Relaxed structures from a DFT study of interstitial H in WS2 (P63/mmc); 2H polytype, at the measured lattice

They can include metastable forms, forms that only their symmetry keeps from distorting, and reference structures, such as a clean host or a free molecule. Many lattices were held, and may come from another functional. Learned potentials proposed many of the starting structures, and made any amorphous part.

A supercell with the defect (1 H, 48 S and 24 W atoms, charge -1), relaxed in r2SCAN:
73
Lattice="-9.459 5.4612 0 -9.459 -5.4612 0 3.153 0 12.323" pbc="T T T"
H -3.572 0.264 0.433
S -4.583 0.824 1.353
S -7.865 -4.569 1.521
S -12.608 -1.82 1.52
S -9.442 -1.829 1.526
S -6.31 -1.832 1.519
S -3.131 -1.846 1.508
S -14.18 0.891 1.524
S -11.019 0.895 1.519
S -7.844 0.917 1.543
S -1.556 0.889 1.503
S -9.441 3.622 1.53
S -6.298 3.59 1.547
W -4.707 -0.897 3.043
W -3.152 1.784 3.046
W -9.446 -3.66 3.087
W -6.292 -3.653 3.085
W -14.192 -0.927 3.092
W -11.025 -0.924 3.084
W -7.872 -0.904 3.094
W -1.565 -0.923 3.077
W -12.599 1.8 3.089
W -9.455 1.803 3.098
W -7.875 4.543 3.098
W -6.306 1.808 3.17
S -12.607 -1.843 4.638
S -9.45 -1.836 4.647
S -6.289 -1.823 4.638
S -3.155 -1.821 4.633
S -4.7 0.888 4.648
S -1.581 0.901 4.639
S -7.873 -4.552 4.654
S -14.181 0.9 4.65
S -11.034 0.891 4.656
S -7.896 0.897 4.685
S -9.459 3.633 4.654
S -6.306 3.647 4.679
S -9.466 -3.633 7.667
S -6.312 -3.63 7.673
S -14.195 -0.902 7.673
S -11.046 -0.901 7.669
S -7.888 -0.899 7.669
S -4.74 -0.9 7.671
S -1.583 -0.901 7.667
S -12.62 1.828 7.671
S -9.465 1.83 7.672
S -6.311 1.831 7.672
S -3.162 1.831 7.67
S -7.891 4.561 7.67
W -7.892 -4.542 9.236
W -12.62 -1.811 9.238
W -9.466 -1.809 9.228
W -6.315 -1.807 9.237
W -3.162 -1.809 9.23
W -14.197 0.919 9.237
W -11.043 0.919 9.235
W -7.889 0.92 9.236
W -4.736 0.919 9.237
W -1.584 0.92 9.234
W -9.467 3.653 9.236
W -6.316 3.653 9.237
S -9.465 -3.628 10.796
S -6.312 -3.631 10.801
S -14.196 -0.901 10.804
S -11.041 -0.902 10.8
S -7.892 -0.901 10.801
S -4.735 -0.901 10.803
S -1.585 -0.903 10.796
S -12.618 1.831 10.799
S -9.465 1.829 10.8
S -6.312 1.831 10.803
S -3.16 1.829 10.801
S -7.897 4.564 10.807

A supercell with the defect (1 H, 48 S and 24 W atoms, charge -1), relaxed in HSE06:
73
Lattice="-9.459 5.4612 0 -9.459 -5.4612 0 3.153 0 12.323" pbc="T T T"
H -3.548 0.246 0.456
S -4.558 0.81 1.338
S -7.864 -4.57 1.535
S -12.611 -1.818 1.531
S -9.442 -1.828 1.539
S -6.313 -1.83 1.531
S -3.128 -1.85 1.521
S -14.181 0.89 1.537
S -11.018 0.895 1.533
S -1.55 0.888 1.516
S -9.439 3.62 1.544
S -7.838 0.921 1.561
S -6.299 3.583 1.566
W -4.705 -0.896 3.037
W -3.152 1.782 3.04
W -9.445 -3.658 3.086
W -6.292 -3.652 3.085
W -14.195 -0.926 3.094
W -11.025 -0.925 3.084
W -7.875 -0.903 3.096
W -1.564 -0.924 3.077
W -12.6 1.799 3.089
W -9.455 1.803 3.102
W -7.875 4.543 3.102
W -6.311 1.81 3.186
S -7.873 -4.55 4.643
S -12.608 -1.847 4.622
S -9.452 -1.837 4.636
S -6.286 -1.82 4.623
S -3.157 -1.821 4.618
S -14.182 0.901 4.639
S -11.037 0.89 4.645
S -4.696 0.885 4.635
S -1.583 0.902 4.624
S -9.461 3.633 4.644
S -7.903 0.893 4.68
S -6.306 3.654 4.674
S -9.467 -3.631 7.679
S -6.313 -3.629 7.684
S -14.196 -0.901 7.684
S -11.047 -0.9 7.68
S -7.889 -0.898 7.68
S -4.74 -0.899 7.682
S -1.585 -0.9 7.679
S -12.621 1.829 7.682
S -9.466 1.831 7.683
S -6.313 1.832 7.682
S -3.163 1.832 7.682
S -7.892 4.562 7.682
W -7.892 -4.54 9.235
W -12.621 -1.81 9.237
W -9.467 -1.807 9.228
W -6.316 -1.807 9.236
W -3.164 -1.809 9.23
W -14.197 0.92 9.236
W -11.044 0.92 9.235
W -7.89 0.921 9.235
W -4.737 0.921 9.236
W -1.586 0.921 9.233
W -9.468 3.653 9.235
W -6.316 3.653 9.236
S -9.466 -3.626 10.782
S -6.314 -3.63 10.788
S -14.197 -0.9 10.791
S -11.042 -0.901 10.788
S -7.892 -0.9 10.788
S -4.736 -0.899 10.789
S -1.587 -0.903 10.782
S -12.619 1.832 10.787
S -9.466 1.83 10.787
S -6.314 1.832 10.79
S -3.161 1.831 10.788
S -7.896 4.564 10.792

A supercell with the defect (1 H, 48 S and 24 W atoms, charge -1), relaxed in PBEsol:
73
Lattice="-9.459 5.4612 0 -9.459 -5.4612 0 3.153 0 12.323" pbc="T T T"
H -3.531 0.238 0.396
S -4.595 0.828 1.377
S -7.867 -4.571 1.516
S -12.607 -1.824 1.517
S -9.443 -1.835 1.523
S -6.309 -1.836 1.516
S -3.134 -1.837 1.5
S -14.178 0.891 1.52
S -11.021 0.894 1.515
S -7.849 0.911 1.533
S -1.57 0.881 1.494
S -9.442 3.619 1.524
S -6.298 3.594 1.537
W -4.708 -0.905 3.047
W -3.149 1.784 3.049
W -9.449 -3.666 3.084
W -6.292 -3.658 3.082
W -14.19 -0.929 3.087
W -11.024 -0.926 3.082
W -7.871 -0.91 3.089
W -1.567 -0.925 3.073
W -12.599 1.801 3.087
W -9.455 1.8 3.093
W -6.297 1.8 3.146
W -7.875 4.54 3.092
S -12.606 -1.844 4.638
S -9.448 -1.841 4.643
S -6.29 -1.828 4.638
S -3.153 -1.824 4.634
S -14.18 0.896 4.647
S -4.699 0.885 4.648
S -1.58 0.897 4.64
S -9.457 3.628 4.65
S -7.873 -4.557 4.651
S -11.033 0.89 4.654
S -7.888 0.898 4.673
S -6.304 3.635 4.667
S -9.467 -3.631 7.671
S -6.314 -3.627 7.677
S -14.197 -0.899 7.675
S -11.046 -0.898 7.672
S -7.89 -0.895 7.672
S -4.74 -0.896 7.674
S -1.583 -0.897 7.671
S -12.62 1.834 7.675
S -9.465 1.835 7.675
S -6.312 1.835 7.675
S -3.162 1.834 7.674
S -7.893 4.565 7.674
W -7.894 -4.539 9.243
W -12.621 -1.807 9.242
W -9.467 -1.808 9.232
W -6.316 -1.803 9.241
W -3.161 -1.803 9.235
W -14.198 0.922 9.241
W -11.044 0.923 9.239
W -7.89 0.923 9.24
W -4.737 0.922 9.241
W -1.584 0.923 9.241
W -9.469 3.658 9.243
W -6.319 3.658 9.24
S -9.466 -3.63 10.808
S -6.313 -3.626 10.805
S -14.198 -0.897 10.808
S -11.041 -0.899 10.805
S -7.893 -0.898 10.806
S -4.736 -0.897 10.808
S -1.58 -0.895 10.808
S -12.618 1.836 10.804
S -9.466 1.832 10.805
S -6.314 1.835 10.807
S -3.161 1.834 10.806
S -7.901 4.569 10.817

A supercell with the defect (1 H, 48 S and 24 W atoms, charge -1), relaxed in RPBE:
73
Lattice="-9.459 5.4612 0 -9.459 -5.4612 0 3.153 0 12.323" pbc="T T T"
H -3.557 0.254 0.41
S -4.591 0.827 1.351
S -7.867 -4.569 1.502
S -12.608 -1.821 1.503
S -9.443 -1.831 1.509
S -6.31 -1.833 1.502
S -3.134 -1.841 1.489
S -14.18 0.892 1.506
S -11.021 0.895 1.501
S -7.846 0.915 1.523
S -1.564 0.886 1.484
S -9.442 3.621 1.511
S -6.298 3.592 1.527
W -4.709 -0.898 3.048
W -3.154 1.784 3.05
W -9.448 -3.662 3.086
W -6.293 -3.654 3.085
W -14.192 -0.927 3.091
W -11.025 -0.924 3.084
W -7.872 -0.906 3.093
W -1.567 -0.923 3.076
W -12.6 1.801 3.089
W -9.456 1.802 3.096
W -7.875 4.543 3.095
W -6.302 1.805 3.16
S -7.874 -4.554 4.67
S -12.607 -1.842 4.656
S -9.45 -1.837 4.663
S -6.29 -1.825 4.657
S -3.155 -1.822 4.651
S -14.181 0.899 4.666
S -11.035 0.892 4.672
S -7.894 0.898 4.697
S -4.701 0.888 4.67
S -1.582 0.9 4.658
S -9.459 3.632 4.669
S -6.307 3.643 4.691
S -9.465 -3.632 7.65
S -6.311 -3.629 7.657
S -14.195 -0.902 7.657
S -11.045 -0.901 7.653
S -7.888 -0.898 7.653
S -4.739 -0.899 7.654
S -1.582 -0.901 7.65
S -12.619 1.829 7.655
S -9.464 1.831 7.656
S -6.31 1.832 7.657
S -3.162 1.832 7.655
S -7.891 4.562 7.654
W -7.892 -4.541 9.238
W -12.619 -1.81 9.239
W -9.465 -1.808 9.228
W -6.315 -1.806 9.238
W -3.161 -1.807 9.231
W -14.196 0.92 9.238
W -11.042 0.92 9.236
W -7.888 0.921 9.238
W -4.735 0.92 9.238
W -1.583 0.92 9.235
W -9.467 3.654 9.238
W -6.316 3.654 9.238
S -9.464 -3.63 10.815
S -6.312 -3.63 10.819
S -14.196 -0.9 10.822
S -11.039 -0.902 10.818
S -7.892 -0.901 10.819
S -4.734 -0.9 10.821
S -1.582 -0.901 10.815
S -12.617 1.832 10.817
S -9.464 1.83 10.818
S -6.312 1.831 10.821
S -3.159 1.83 10.819
S -7.898 4.566 10.827
